Relaxed structures: amorphous Al57Mg35Ti8 oxide

A learned potential made each cell by melting and quenching, and DFT then relaxed it at 0 K.

A cell of the glass, with its volume free (Al24Mg15O57Ti3), relaxed in r2SCAN+rVV10:
99
Lattice="10.2994 0 0 0 10.2994 0 0 0 10.2994" pbc="T T T"
Mg 1.196 6.786 0.063
Al 8.14 8.485 0.105
Al 3.181 3.965 0.231
O 2.107 2.594 0.285
O 0.449 0.634 0.54
O 8.987 2.664 0.59
O 6.466 8.937 0.745
O 3.774 0.635 0.769
Mg 6.609 3.169 0.841
O 9.874 5.407 0.775
O 9.794 8.232 0.835
Al 9.083 0.929 0.879
O 4.832 4.057 0.992
Mg 1.192 9.234 1.164
O 7.722 6.774 1.283
O 4.819 6.632 1.405
O 5.935 1.487 1.772
Al 9.467 3.956 1.819
Al 6.243 7.563 1.829
Mg 1.573 1.688 1.917
O 2.642 4.632 1.917
Al 9.437 6.798 1.998
O 1.713 7.411 1.963
O 7.712 4.061 2.268
O 8.35 0.368 2.441
Ti 4.338 5.119 2.43
Ti 4.225 0.625 2.516
O 0.274 2.88 2.847
O 1.934 10.179 2.751
Al 6.959 1.235 3.145
O 4.236 9.084 3.069
O 3.325 1.985 3.266
O 10.046 5.382 3.286
Ti 2.753 7.888 3.297
O 9.15 7.865 3.393
Mg 1.523 4.391 3.458
O 6.296 7.668 3.558
Al 8.889 9.517 3.719
O 5.307 4.322 3.772
Al 7.018 4.07 3.872
O 3.419 6.293 3.944
O 5.67 0.521 4.093
O 7.545 2.388 4.348
Al 5.591 9.052 4.385
Al 1.37 10.129 4.419
O 10.007 0.287 4.487
Mg 9.62 2.202 4.498
Mg 7.77 7.253 4.745
O 1.699 8.428 4.689
O 7.746 5.259 4.936
O 7.634 9.375 4.949
Al 3.193 2.271 5.032
O 2.765 3.946 5
Al 9.53 5.294 4.979
O 2.026 0.998 5.514
Al 3.645 5.414 5.515
O 9.937 3.731 5.664
O 9.802 6.703 5.94
O 4.848 8.753 5.896
Mg 6.16 1.533 6.006
O 4.228 1.619 6.289
O 5.141 5.821 6.358
Mg 1.28 7.621 6.426
O 2.461 6.038 6.644
O 7.21 7.537 6.708
Al 7.985 9.202 6.705
Mg 6.925 5.078 6.865
Al 5.401 7.484 6.917
Al 3 0.506 7.038
O 6.436 3.2 6.98
O 7.194 0.341 7.265
O 9.611 8.883 7.339
O 2.366 9.104 7.269
Al 9.697 3.741 7.425
Al 9.27 6.969 7.702
O 8.693 5.148 7.839
O 9.259 2.183 8.113
Al 1.804 5.409 8.126
O 0.928 3.925 8.234
O 1.84 1.088 8.376
O 0.645 6.746 8.404
Al 5.667 3.28 8.533
O 4.694 7.618 8.54
Mg 0.781 9.607 8.531
Al 7.871 1.263 8.577
O 4.167 0.13 8.655
Al 3.405 8.791 8.704
O 4.008 3.001 9.062
O 8.203 7.407 9.06
O 6.288 4.833 9.223
Mg 0.553 2.31 9.384
Al 3.171 1.465 9.538
O 6.514 1.998 9.467
O 2.823 5.486 9.61
Mg 8.106 5.62 9.833
Mg 4.813 6.091 9.763
O 2.085 8.627 9.839
O 8.288 0.03 9.855
Mg 5.687 0.285 10.254

A cell of the glass, with its volume free (Al24Mg15O59Ti4), relaxed in r2SCAN+rVV10:
102
Lattice="10.4326 0 0 0 10.4326 0 0 0 10.4326" pbc="T T T"
Mg 3.026 9.744 0.001
O 1.146 4.803 0.178
O 5.441 7.666 0.217
O 5.536 4.962 0.279
O 8.853 9.032 0.284
O 1.339 8.974 0.509
O 6.199 2.516 0.739
O 9.112 3.734 0.734
Mg 7.33 7.942 0.741
O 4.007 0.858 0.791
Al 10.24 2.268 0.765
O 6.62 9.852 1.168
Al 3.073 2.277 1.329
O 2.733 6.626 1.282
O 10.356 6.964 1.6
Al 4.342 7.339 1.566
Ti 5.706 0.772 1.676
O 1.409 2.878 1.736
Al 5.645 3.964 1.736
O 3.621 8.923 1.805
Mg 8.574 10.395 1.826
Mg 2.102 4.812 1.937
Al 1.491 7.854 1.89
O 10.133 1.093 2.073
O 4.096 3.362 2.371
O 7.481 7.132 2.459
O 7.24 1.356 2.765
Al 9.159 7.26 2.922
O 6.798 4.432 2.999
O 4.839 6.507 3.027
O 2.527 1.152 3.083
Al 0.796 1.893 3.197
O 9.214 9.024 3.214
Al 3.181 9.893 3.214
O 1.482 8.905 3.341
O 4.926 0.488 3.449
Al 6.51 6.132 3.486
O 1.841 5.753 3.642
O 10.382 3.361 3.9
Mg 3.887 2.39 4.144
Mg 8.401 3.555 4.061
O 9.311 6.086 4.218
Al 0.091 9.632 4.166
Mg 3.316 6.849 4.323
Ti 6.562 1.169 4.462
O 3.682 8.805 4.548
Al 1.022 4.567 4.625
O 0.468 0.852 4.664
O 2.448 3.436 5.033
O 8.245 1.676 5.114
O 5.697 2.594 5.064
O 6.761 6.38 5.229
Al 8.452 5.986 5.738
Al 4.404 9.777 5.737
O 6.096 10.284 5.844
Mg 1.678 1.857 5.92
O 9.78 9.47 5.852
O 3.397 0.777 6.068
O 8.129 4.238 6.09
Al 9.282 0.74 6.166
O 3.612 6.32 6.188
O 0.478 4.82 6.266
Mg 5.467 5.901 6.58
Mg 6.525 3.24 6.834
Mg 3.083 4.385 6.772
O 9.286 6.902 7.033
O 1.32 7.613 6.998
O 0.078 1.621 7.131
Mg 9.654 3.516 7.102
Al 10.203 8.412 7.154
O 4.398 8.759 7.178
Al 3.029 7.579 7.287
O 4.964 4.214 7.428
Al 6.402 0.254 7.538
O 8.064 0.762 7.543
O 2.459 2.682 7.724
Al 0.448 5.936 7.673
Al 3.531 1.284 7.783
O 5.259 1.486 8.115
O 2.072 5.199 8.303
O 6.166 6.565 8.285
Al 0.809 0.798 8.574
O 10.27 9.614 8.579
O 2.475 0.192 8.699
O 9.886 4.652 8.656
O 6.526 9.425 8.759
Ti 5.297 8.04 8.866
O 7.149 3.735 8.966
O 3.388 7.676 9.057
Mg 5.037 3.335 9.314
Al 1.858 3.609 9.277
O 0.276 6.959 9.307
Mg 8.34 10.253 9.297
Al 6.76 5.427 9.535
O 0.748 2.152 9.697
Mg 2.182 6.374 9.863
Al 10.353 8.47 10.124
O 3.298 3.201 10.215
Ti 9.799 5.368 10.338
O 8.114 6.242 10.267
O 8.703 1.377 10.368
Al 7.762 2.826 10.369

A cell of the glass, with its volume free (Al24Mg15O57Ti3), relaxed in r2SCAN+rVV10:
99
Lattice="10.3999 0 0 0 10.3999 0 0 0 10.3999" pbc="T T T"
Mg 1.839 5.141 0.023
O 5.716 1.77 0.113
Al 4.594 0.428 0.231
O 7.628 3.822 0.213
O 4.744 4.239 0.339
Mg 4.847 6.236 0.268
O 3.137 1.524 0.397
O 9.022 7.342 0.509
Ti 8.532 0.118 0.724
O 10.152 2.907 1.028
Al 2.361 7.719 1.023
Al 7.468 8.044 1.091
O 10.354 10.352 1.121
Al 3.812 3.031 1.264
O 2.331 3.938 1.457
O 6.262 6.864 1.477
O 7.99 1.505 1.63
Al 8.433 3.295 1.661
Al 9.846 6.355 1.744
O 1.193 6.544 1.745
O 2.29 9.41 1.806
O 4.962 10.292 1.853
O 3.778 7.468 2.134
Al 1.005 3.097 2.242
O 8.997 4.899 2.219
Mg 6.082 1.536 2.31
O 7.893 9.243 2.327
Al 0.966 10.332 2.562
O 4.47 2.62 2.816
Al 3.955 9.195 2.797
O 1.468 1.554 2.988
Al 5.376 6.817 3.067
O 7.257 3.286 3.19
O 9.278 7.012 3.287
Mg 2.179 5.767 3.396
O 0.95 4.189 3.631
Al 8.26 5.513 3.737
O 5.39 8.478 3.742
Al 6.846 9.481 3.788
O 6.576 5.807 3.945
Mg 5.364 4.06 3.99
O 4.143 5.721 3.973
O 10.39 9.867 3.963
O 6.769 0.797 4.063
Mg 3.079 1.62 4.241
O 3.214 9.955 4.232
Al 9.387 8.406 4.311
Al 7.686 2.214 4.525
O 9.489 2.263 4.731
O 7.825 8.712 4.947
Al 0.031 0.846 5.108
Al 0.026 3.891 5.068
O 8.931 4.782 5.178
O 2.183 6.845 5.156
O 4.091 2.977 5.377
Al 3.884 6.547 5.568
O 1.617 1.269 5.776
O 9.987 7.808 5.817
Al 3.575 9.496 5.893
O 6.866 2.781 5.987
O 4.546 0.424 6.444
O 1.128 4.265 6.363
Al 1.169 7.603 6.361
O 4.25 8 6.504
Ti 5.14 2.083 6.562
O 9.868 0.309 6.743
Mg 8.136 7.931 6.702
Mg 7.916 4.272 6.806
O 4.433 5.418 6.8
Mg 3.054 3.979 6.903
O 2 9.186 6.896
Al 1.198 0.353 7.236
O 7.54 6.201 7.378
O 7.211 9.589 7.457
Al 5.852 5.826 7.815
O 1.021 6.648 7.841
O 4.253 2.676 8.001
Al 0.56 4.834 7.979
Al 8.7 10.2 8.012
O 9.422 3.869 8.089
O 6.458 4.265 8.436
O 9.443 8.587 8.382
Mg 3.508 7.876 8.603
O 1.257 1.097 8.8
O 1.909 4.018 8.806
Mg 6.012 8.99 8.793
O 5.405 7.074 8.955
Mg 2.736 2.329 9.089
Mg 8.347 5.061 9.316
O 8.83 0.875 9.39
Mg 9.999 2.444 9.445
Ti 0.007 7.499 9.368
O 4.192 9.609 9.448
O 10.321 5.591 9.744
Al 6.075 3.384 9.921
O 1.362 8.495 9.999
O 3.027 6.662 10.134
O 7.217 9.32 10.311
Mg 1.67 0.001 10.394

A cell of the glass, with its volume free (Al24Mg14O58Ti4), relaxed in r2SCAN+rVV10:
100
Lattice="10.436 0 0 0 10.436 0 0 0 10.436" pbc="T T T"
Al 0.028 9.139 0.399
Al 2.887 3.337 0.52
O 4.116 6.915 0.723
Al 5.82 2.941 0.775
O 7.322 3.806 0.756
O 4.479 4.023 0.766
O 7.173 7.368 0.799
O 1.729 9.022 0.806
O 8.804 1.845 1.413
Ti 5.741 8.219 1.489
O 9.395 9.601 1.7
Mg 0.593 4.713 1.762
O 1.956 3.363 1.968
O 9.176 4.677 2.297
Al 3.567 6.473 2.31
O 6.633 9.578 2.315
Al 7.956 3.29 2.449
O 6.033 2.445 2.498
Mg 2.034 10.033 2.505
O 1.844 6.208 2.643
Ti 9.457 0.908 2.944
O 0.851 1.131 2.944
Al 8.315 8.661 2.866
O 4.432 7.911 3.04
O 9.616 7.291 3.054
Mg 5.637 0.617 3.247
Al 8.408 5.906 3.324
O 4.29 5.303 3.419
O 6.957 4.53 3.549
O 7.222 7.277 3.501
Al 1.955 2.498 3.581
Al 5.125 3.706 3.576
O 3.737 10.402 3.558
Al 0.803 7.232 3.694
O 8.635 2.25 3.792
O 3.75 2.594 3.918
O 1.716 8.691 3.928
O 8.777 9.93 4.055
O 1.196 3.926 4.374
Mg 5.53 6.85 4.5
Al 3.434 8.826 4.473
Mg 2.61 5.325 4.618
O 8.871 5.202 4.985
O 5.607 0.911 5.195
Al 3.771 1.119 5.204
O 2.01 1.574 5.23
O 0.856 6.292 5.2
O 5.415 3.95 5.368
Al 7.19 4.48 5.364
O 3.754 7.256 5.4
Ti 10.399 4.411 5.614
Mg 9.505 9.873 5.77
O 3.383 9.834 6.016
O 6.72 6.098 6.147
O 6.247 8.72 6.082
O 10.058 2.657 6.162
Al 6.408 0.026 6.434
Al 0.994 1.699 6.597
O 3.05 5.035 6.597
Al 7.498 7.604 6.553
O 9.162 8.124 6.612
O 7.507 3.634 6.822
O 8.112 0.287 6.91
Ti 4.414 3.819 6.885
O 0.578 10.418 6.9
O 3.902 2.095 6.995
Al 3.142 6.78 6.988
Mg 0.169 6.88 6.963
Al 2.091 9.519 7.15
Mg 8.524 2.179 7.29
O 0.304 4.961 7.448
O 1.763 7.824 7.369
Mg 6.945 5.056 7.936
Mg 5.387 8.445 7.973
O 5.603 10.402 8.072
O 1.217 2.315 8.271
Mg 8.797 9.357 8.329
O 5.181 4.463 8.378
O 7.231 7.802 8.362
O 4.041 7.18 8.458
O 2.651 10.158 8.706
Mg 4.134 1.248 8.754
Al 0.967 4.064 8.841
O 8.74 2.524 9.185
O 8.216 5.492 9.28
Al 1.576 0.967 9.424
O 2.485 4.479 9.617
Mg 4.183 5.502 9.749
O 9.64 8.064 9.686
Al 6.201 0.048 9.767
Al 8.124 7.144 9.787
O 7.891 10.309 9.79
O 0.039 0.308 9.926
O 5.6 1.614 10.131
Al 8.715 4.041 10.138
Mg 3.232 8.453 10.052
Al 8.942 1.171 10.266
O 2.846 1.717 10.318
O 0.008 4.251 10.316
O 5.14 9.214 10.421

A cell of the glass, with its volume free (Al24Mg15O57Ti3), relaxed in r2SCAN+rVV10:
99
Lattice="10.3406 0 0 0 10.3406 0 0 0 10.3406" pbc="T T T"
Mg 8.995 6.204 0.051
Al 6.128 8.83 0.143
O 3.629 2.232 0.205
Al 1.577 9.619 0.31
O 5.242 7.279 0.382
O 6.508 2.852 0.486
O 7.508 5.017 0.543
Al 9.799 1.309 0.677
O 0.494 2.83 0.758
Al 4.821 3.353 1.064
Al 4.353 0.67 1.237
O 2.017 8.032 1.28
O 2.721 0.063 1.432
Al 0.906 6.675 1.373
O 7.233 9.205 1.424
O 0.139 10.158 1.487
O 9.624 7.219 1.592
Al 7.907 3.431 1.674
Mg 6.203 6.104 1.735
O 8.692 1.818 1.99
O 4.647 4.835 2.027
Mg 9.033 8.934 2.027
Al 0.65 3.83 2.195
O 4.851 9.526 2.245
O 4.741 2.042 2.348
O 1.659 5.364 2.365
O 9.354 4.312 2.523
Al 3.238 8.726 2.454
Mg 1.465 0.695 2.889
Al 3.335 5.488 2.94
O 1.741 2.658 2.967
Al 6.515 9.271 3.119
O 6.918 3.664 3.176
O 3.799 7.15 3.284
O 6.665 7.187 3.283
Mg 8.633 0.96 3.795
O 8.268 9.319 3.816
O 2.405 9.497 3.842
O 6.599 0.798 3.943
Ti 5.795 2.386 3.877
Mg 8.514 4.273 4.291
Al 5.274 7.271 4.333
O 3.361 4.584 4.449
Al 2.433 3.075 4.521
O 0.309 0.599 4.627
O 5.444 8.958 4.716
Mg 8.608 7.614 4.844
O 3.501 1.777 5.009
O 0.243 7.775 4.978
Al 1.079 9.28 5.038
O 8.712 2.514 5.17
Mg 3.833 10.077 5.216
O 0.977 3.55 5.349
O 5.804 2.887 5.621
O 8.915 5.654 5.611
Al 0.012 2.117 5.669
Mg 0.752 5.927 5.664
O 5.288 6.223 5.71
Al 3.859 5.268 6.036
Mg 6.73 9.995 5.976
O 2.6 6.514 6.308
O 7.639 8.245 6.454
O 2.183 9.412 6.451
O 5.055 0.41 6.638
Al 4.429 2.098 6.563
Mg 7.381 2.626 6.721
O 3.846 3.858 7.047
Mg 6.118 7.273 7.215
O 7.685 0.816 7.305
O 0.154 1.528 7.277
Al 9.038 5.409 7.376
O 0.434 5.365 7.527
Ti 2.752 7.887 7.634
O 4.456 8.218 7.706
Mg 1.596 0.357 7.908
O 3.299 1.548 8.01
O 8.029 4.056 7.969
Al 9.22 0.681 8.126
Al 8.406 8.355 8.067
O 9.8 9.373 8.201
O 5.749 2.706 8.377
Mg 4.325 10.169 8.364
O 5.915 5.807 8.461
O 8.657 6.678 8.52
Al 3.86 3.169 8.738
Al 1.467 5.256 8.904
O 2.883 6.378 8.941
O 6.949 8.732 8.957
O 2.157 3.691 9.115
O 2.389 9.148 9.07
Ti 6.623 4.249 9.207
Mg 6.764 1.261 9.429
Al 4.533 6.192 9.54
O 8.691 1.276 9.683
O 1.053 0.829 9.775
O 4.624 4.431 9.905
O 5.25 0.065 10.113
Al 1.868 2.33 10.134
O 0.551 5.705 10.297

A cell of the glass, with its volume free (Al24Mg15O57Ti3), relaxed in r2SCAN+rVV10:
99
Lattice="10.2114 0 0 0 10.2114 0 0 0 10.2114" pbc="T T T"
Mg 9.332 4.653 0.06
O 4.349 1.219 0.182
O 0.853 5.363 0.428
Al 1.916 3.918 0.641
Al 1.712 6.887 0.588
Al 3.007 0.168 0.705
Mg 9.413 1.638 0.688
O 6.975 1.993 0.835
O 7.513 5.304 0.879
O 0.651 8.248 0.99
Al 4.595 5.572 1.058
O 3.773 8.859 1.191
Al 5.619 1.001 1.334
O 9.056 3.399 1.488
O 8.211 7.862 1.453
O 1.73 0.643 1.802
O 2.937 6.2 1.763
Ti 7.102 3.567 1.856
O 5.277 4.121 1.967
Al 7.219 6.549 2.131
O 9.315 0.212 2.214
O 5.511 6.727 2.221
Al 0.648 9.522 2.217
O 6.424 9.873 2.214
O 2.181 3.675 2.396
Al 8.034 9.265 2.514
O 4.776 1.408 2.815
Mg 4.026 7.81 2.872
Mg 9.533 4.324 3.121
Mg 4.115 3.129 3.279
Mg 1.364 1.999 3.363
Al 2.219 5.481 3.356
O 7.488 3.052 3.55
O 8.089 5.743 3.453
Al 5.572 0.148 3.733
O 0.885 8.844 3.748
O 0.492 5.769 3.789
O 8.058 8.336 3.999
O 2.932 6.877 4.211
O 4.345 9.244 4.245
O 10.055 2.874 4.286
Al 9.206 6.766 4.53
O 2.752 4.348 4.738
O 6.876 0.549 4.835
Al 8.546 1.967 4.755
O 2.236 1.128 4.859
Mg 7.296 4.575 5.04
O 5.56 5.58 5.021
O 4.787 2.886 5.202
O 9.323 0.388 5.271
Al 0.409 9.4 5.293
Al 3.225 9.991 5.371
Mg 0.822 4.538 5.601
Al 4.31 4.522 5.615
Al 7.923 9.345 5.561
O 9.051 5.386 5.819
Al 2.474 7.211 5.83
O 9.519 8.063 5.901
O 7.74 2.84 6.116
Mg 3.044 2.326 6.226
Al 5.557 6.895 6.186
O 1.96 8.925 6.17
Mg 6.004 1.731 6.261
O 6.555 8.318 6.282
O 4.194 0.489 6.618
O 1.426 6.153 6.751
O 3.942 7.119 6.79
O 0.762 3.327 7.143
Mg 9.019 3.732 7.313
O 3.902 4.347 7.293
Mg 9.689 6.566 7.331
O 6.413 5.96 7.388
O 7.793 10.107 7.358
O 0.593 0.575 7.906
Al 6.72 8.843 7.986
Mg 2.969 5.849 8.115
Al 9.098 0.667 8.21
O 5.476 1.972 8.165
Mg 1.518 8.978 8.222
O 3.001 2.143 8.267
Al 1.232 2.193 8.39
Al 4.212 0.658 8.45
O 8.649 5.224 8.591
Al 4.357 3.395 8.735
O 10.204 7.859 8.688
O 8.796 2.304 8.777
O 5.271 9.309 8.821
Ti 6.801 5.784 9.065
O 7.574 7.744 9.063
Mg 6.955 2.533 9.166
O 2.875 9.848 9.218
O 5.94 4.153 9.342
O 2.607 7.314 9.346
Al 4.15 8.208 9.745
O 5.095 6.631 9.848
O 8.965 10.115 9.829
O 3.428 4.373 10.012
Ti 9.117 8.339 10.009
O 0.962 2.639 10.085
